Relaxed surfaces of TiF4 (I4/mmm)

Miller indices refer to the conventional cell with roughly a = 3.9 Å, c = 8.0 Å. A slab's termination, or an adsorbate's site, needn't be the most stable one. Unless it was free, the lattice is the bulk crystal's, which may come from another functional.

A (112) slab (24 F and 6 Ti atoms), relaxed in r2SCAN+rVV10 with the first 12 atoms held:
30
Lattice="4.7821 0 0 0 5.4742 0 0 0 28.1666" pbc="T T F"
F 2.432 1.369 11.839
F 2.432 4.106 11.839
F 0.189 0 11.942
Ti 1.649 0 12.961
F 3.108 0 13.98
F 0.866 1.369 14.083
F 0.866 4.106 14.083
F 3.405 2.737 14.187
Ti 0.082 2.737 15.205
F 1.542 2.737 16.224
F 4.081 1.369 16.328
F 4.081 4.106 16.328
F 4.127 1.078 7.138
F 4.642 4.014 7.277
Ti 4.661 5.403 8.327
F 1.599 0.142 8.606
F 1.819 2.8 9.636
F 4.013 1.339 9.666
F 3.954 4.222 9.701
Ti 3.245 2.717 10.713
F 4.704 2.773 11.729
F 1.809 0.036 16.438
Ti 3.268 5.454 17.454
F 4.695 0.063 18.531
F 2.559 1.485 18.466
F 2.5 4.076 18.501
F 0.132 2.879 19.561
Ti 1.853 2.666 19.84
F 1.871 1.277 20.889
F 2.387 3.815 21.029

A (112) slab (24 F and 6 Ti atoms), relaxed in r2SCAN+rVV10 with the first 13 atoms held:
30
Lattice="4.7821 0 0 0 5.4742 0 0 0 28.063" pbc="T T F"
F 4.675 2.737 11.735
F 2.432 1.369 11.839
F 2.432 4.106 11.839
F 0.189 0 11.942
Ti 1.649 0 12.961
F 3.108 0 13.98
F 0.866 1.369 14.083
F 0.866 4.106 14.083
F 3.405 2.737 14.187
Ti 0.082 2.737 15.205
F 1.542 2.737 16.224
F 4.081 1.369 16.328
F 4.081 4.106 16.328
F 0.566 1.36 7.144
F 0.566 4.114 7.144
F 3.081 0 7.602
Ti 0.068 0 8.109
F 1.387 0 9.4
F 4.002 1.367 9.552
F 4.002 4.107 9.552
F 1.737 2.737 9.735
Ti 3.323 2.737 10.536
F 1.647 0 16.449
Ti 3.22 0 17.24
F 2.259 1.304 18.503
F 2.259 4.17 18.503
F 4.437 0 18.617
F 4.35 2.737 18.588
Ti 1.266 2.737 18.975
F 1.384 2.737 20.709

A (112) slab (24 F and 6 Ti atoms), relaxed in r2SCAN+rVV10 with the first 13 atoms held:
30
Lattice="4.7821 0 0 0 5.4742 0 0 0 28.063" pbc="T T F"
F 4.675 2.737 11.735
F 2.432 1.369 11.839
F 2.432 4.106 11.839
F 0.189 0 11.942
Ti 1.649 0 12.961
F 3.108 0 13.98
F 0.866 1.369 14.083
F 0.866 4.106 14.083
F 3.405 2.737 14.187
Ti 0.082 2.737 15.205
F 1.542 2.737 16.224
F 4.081 1.369 16.328
F 4.081 4.106 16.328
F 0.66 1.364 7.183
F 0.66 4.11 7.183
F 3.162 0 7.552
Ti 0.121 0 8.126
F 1.392 0 9.454
F 3.999 1.372 9.542
F 3.999 4.102 9.542
F 1.73 2.737 9.743
Ti 3.326 2.737 10.532
F 1.648 0 16.447
Ti 3.221 0 17.24
F 2.253 1.289 18.516
F 2.253 4.186 18.516
F 4.445 0 18.606
F 4.34 2.737 18.583
Ti 1.262 2.737 18.949
F 1.339 2.737 20.685

A (105) slab (64 F and 16 Ti atoms), relaxed in r2SCAN+rVV10 with the first 22 atoms held:
80
Lattice="7.7417 0 0 -1.9354 10.4414 0 0 0 26.3298" pbc="T T F"
F 1.935 1.473 11.711
F 5.806 1.473 11.711
F 0 5.864 12.242
F 3.871 5.864 12.242
Ti 0 10.12 12.438
F 1.935 10.12 12.438
Ti 3.871 10.12 12.438
F 5.806 10.12 12.438
F 1.935 3.935 12.634
F 5.806 3.935 12.634
F 0 8.327 13.165
F 3.871 8.327 13.165
F 0 2.277 13.696
F 3.871 2.277 13.696
Ti 0 6.533 13.892
F 1.935 6.533 13.892
Ti 3.871 6.533 13.892
F 5.806 6.533 13.892
F 1.935 0.347 14.088
F 5.806 0.347 14.088
F 0 4.739 14.619
F 3.871 4.739 14.619
F 1.387 6.438 6.752
F -0.006 1.342 6.882
F 4.053 1.595 6.951
F 1.918 9.116 7.364
F 5.592 6.347 7.737
F 2.92 4.566 7.833
F 6.045 8.893 7.898
F 5.905 0.031 8.128
F 2.021 0.286 8.097
Ti 3.983 0.269 8.071
Ti 0.107 0.193 8.189
Ti 1.887 5.88 8.325
F 0.076 5.039 8.64
F 3.053 7.051 8.907
F 0.419 7.321 9.103
Ti 6.541 6.452 9.17
F 1.844 2.609 9.345
F 5.825 2.63 9.316
F 3.935 0.624 9.799
F 0.015 0.706 9.863
F 5.836 5.024 10.232
F 1.99 5.039 10.264
F 5.822 7.532 10.337
F 0.026 9.4 10.813
F 3.856 9.389 10.829
F 3.917 3.247 10.95
Ti 5.888 3.243 10.994
F 0.02 3.281 11.011
Ti 2.024 3.318 10.972
F 5.786 2.931 15.319
Ti -0.081 2.969 15.336
Ti 3.782 2.894 15.358
F 1.89 2.965 15.38
F 0.015 7.264 15.501
F 3.845 7.253 15.516
F 5.791 9.121 15.993
F -0.03 1.187 16.098
F 3.817 1.173 16.066
F 5.792 5.506 16.467
F 1.871 5.588 16.531
F -0.019 3.582 17.014
F 3.962 3.603 16.985
F 3.451 9.332 17.227
Ti 5.072 10.201 17.16
F 0.818 9.602 17.423
F 5.73 1.172 17.69
Ti 3.92 0.332 18.005
Ti 5.7 6.019 18.141
F 3.785 5.926 18.233
F -0.099 6.181 18.202
Ti 1.824 5.942 18.259
F 5.568 7.76 18.432
F 2.886 1.646 18.497
F -1.721 10.306 18.592
F 1.953 7.537 18.966
F 1.753 4.617 19.379
F 5.812 4.87 19.448
F 2.484 10.215 19.577

A (102) slab (72 F and 18 Ti atoms), relaxed in r2SCAN+rVV10 with the first 40 atoms held:
90
Lattice="7.7417 0 0 3.8708 11.0201 0 0 0 27.0965" pbc="T T F"
F 5.806 5.603 11.355
F 9.677 5.603 11.355
F 1.935 2.719 11.482
Ti 3.871 2.719 11.482
F 5.806 2.719 11.482
Ti 7.742 2.719 11.482
F 5.806 8.229 11.482
F 9.677 8.229 11.482
F 5.806 10.856 11.609
F 9.677 10.856 11.609
F 3.871 1.453 12.732
F 7.742 1.453 12.732
F 3.871 4.079 12.86
F 7.742 4.079 12.86
F 3.871 9.589 12.86
Ti 5.806 9.589 12.86
F 7.742 9.589 12.86
Ti 9.677 9.589 12.86
F 3.871 6.705 12.987
F 7.742 6.705 12.987
F 5.806 8.322 14.11
F 9.677 8.322 14.11
F 1.935 5.439 14.237
Ti 3.871 5.439 14.237
F 5.806 5.439 14.237
Ti 7.742 5.439 14.237
F 5.806 10.949 14.237
F 9.677 10.949 14.237
F 1.935 2.555 14.364
F 5.806 2.555 14.364
F 3.871 4.172 15.487
F 7.742 4.172 15.487
Ti 1.935 1.288 15.614
F 3.871 1.288 15.614
Ti 5.806 1.288 15.614
F 7.742 1.288 15.614
F 3.871 6.798 15.614
F 7.742 6.798 15.614
F 3.871 9.425 15.741
F 7.742 9.425 15.741
F 7.71 4.848 6.54
F 3.887 1.266 7.074
F 3.885 9.59 7.347
F 7.721 1.19 7.371
F 7.743 9.636 7.984
F 1.379 3.186 8.194
F 6.325 3.183 8.217
Ti 7.722 4.243 8.17
Ti 3.885 0.273 8.472
Ti 3.887 10.858 8.514
F 1.983 0.171 8.702
F 5.769 0.155 8.716
F 6.344 5.705 8.728
F 9.104 5.7 8.721
F 5.647 8.212 8.926
F 9.853 8.191 8.919
F 3.864 6.676 9.999
F 3.873 1.273 10.113
F 7.745 1.57 10.081
F 3.871 3.836 10.106
Ti 5.796 6.869 10.079
Ti 9.627 6.867 10.079
F 3.865 9.985 10.061
F 7.736 4.136 10.232
F 7.733 7.182 10.254
F 9.664 7.915 16.838
F 1.935 0.023 16.872
F 1.938 2.591 16.922
F 9.669 11.013 16.947
F 5.808 2.561 17.038
F 5.804 5.423 17.021
Ti 3.806 8.167 17.016
Ti 7.727 8.167 17.017
F 5.797 8.293 17.082
F 1.941 5.119 17.179
Ti 5.81 4.182 18.204
F 7.633 6.874 18.246
F 4 6.896 18.251
F 8.252 9.4 18.343
F 3.966 3.8 18.358
F 7.653 3.806 18.353
F 3.316 9.408 18.35
Ti 1.94 3.948 18.531
Ti 9.65 10.767 19.023
F 4.474 0.92 19.077
F 7.074 0.933 19.101
F 1.929 2.426 19.431
F 5.809 4.865 19.787
F 1.943 5.064 19.859
F 9.643 10.062 20.609

A (211) slab (56 F and 14 Ti atoms), relaxed in r2SCAN+rVV10 with the first 28 atoms held:
70
Lattice="7.2688 0 0 -0.1083 9.5636 0 0 0 26.5328" pbc="T T F"
F 0.071 3.027 11.192
F 0.016 7.809 11.192
Ti 1.031 1.578 11.576
F 4.638 3.969 11.576
Ti 0.977 6.36 11.576
F 4.584 8.751 11.576
F 1.991 0.13 11.96
F 1.937 4.912 11.96
F 6.753 0.778 12.421
F 6.699 5.559 12.421
F 4.247 1.425 12.883
F 4.193 6.207 12.883
F 1.546 2.368 13.266
Ti 5.153 4.758 13.266
F 1.492 7.149 13.266
Ti 5.099 9.54 13.266
F 6.113 3.31 13.65
F 6.059 8.092 13.65
F 3.607 3.958 14.112
F 3.553 8.739 14.112
F 1.101 4.605 14.573
F 1.047 9.387 14.573
F 5.723 0.766 14.957
Ti 2.061 3.157 14.957
F 5.669 5.548 14.957
Ti 2.007 7.939 14.957
F 3.021 1.708 15.34
F 2.967 6.49 15.34
F 6.33 0.369 6.944
F 6.033 5.556 7.095
F 1.405 5.43 7.244
F 1.581 0.644 7.531
F 0.202 3.159 7.894
Ti 0.007 4.889 8.107
F 3.715 7.295 8.147
F 0.461 7.766 8.105
Ti 0.049 9.47 8.208
F 2.947 4.08 8.863
F 5.561 4.199 9.214
F 5.637 8.874 9.197
F 4.713 1.795 9.321
F 2.905 9.307 9.608
Ti 4.071 7.949 9.726
F 0.438 5.536 9.847
F 0.431 0.858 9.882
Ti 4.112 3.313 9.894
F 4.92 6.465 10.303
F 2.454 7.055 10.661
F 2.605 2.414 10.796
F 0.487 2.321 15.737
F 0.53 7.244 15.871
F 5.333 7.834 16.23
Ti 6.249 1.422 16.639
F 2.661 3.877 16.651
F 2.546 8.763 16.686
Ti 6.181 6.35 16.806
F 0.078 4.992 16.925
F 5.648 2.94 17.212
F 4.799 0.536 17.318
F 4.615 5.425 17.335
F 0.145 0.655 17.67
Ti 2.935 4.829 18.325
F 2.523 6.532 18.427
F 6.537 7.003 18.386
Ti 2.977 9.41 18.425
F 2.89 1.576 18.639
F 1.511 4.091 19.002
F 1.579 8.869 19.289
F 4.22 8.743 19.438
F 4.031 4.366 19.589

A (101) slab (40 F and 10 Ti atoms), relaxed in r2SCAN+rVV10 with the first 24 atoms held:
50
Lattice="4.7821 0 0 -1.6489 7.0793 0 0 0 32.0554" pbc="T T F"
Ti 3.216 0.693 12.557
F 3.999 2.463 12.557
Ti 0 4.233 12.557
F 0.783 6.003 12.557
F 4.675 0.047 13.344
F 1.459 3.587 13.344
F 2.432 1.04 14.292
F -0.783 4.58 14.292
F 0.189 2.033 15.24
F 1.756 5.572 15.24
Ti 1.649 1.387 16.028
F 2.432 3.157 16.028
Ti 3.216 4.926 16.028
F -0.783 6.696 16.028
F 3.108 0.741 16.815
F -0.107 4.28 16.815
F 0.866 1.733 17.763
F 2.432 5.273 17.763
F 3.405 2.726 18.711
F 0.189 6.266 18.711
F 4.081 0.31 19.499
Ti 0.082 2.08 19.499
F 0.866 3.85 19.499
Ti 1.649 5.62 19.499
F -0.899 6.732 7.438
F 1.064 3.776 7.532
F 3.328 0.717 8.392
Ti 0.098 0.073 8.993
Ti 1.674 3.619 9.142
F 0.937 1.828 9.196
F 3.344 3.149 9.207
F 2.164 5.415 9.173
F -0.309 6.292 9.958
F 0.783 3.875 10.789
F 3.988 0.424 10.875
F 3.296 4.751 11.716
F 1.773 1.409 11.768
F 1.568 1.562 20.339
F 3.092 4.904 20.287
F 0.876 5.889 21.181
F 4.082 2.438 21.267
F 0.391 0.021 22.098
F 1.52 3.164 22.849
F 2.7 0.898 22.882
Ti 3.191 2.694 22.914
F -0.855 4.485 22.86
Ti -0.015 6.24 23.062
F 1.536 5.596 23.663
F 3.8 2.537 24.523
F -0.668 6.66 24.618
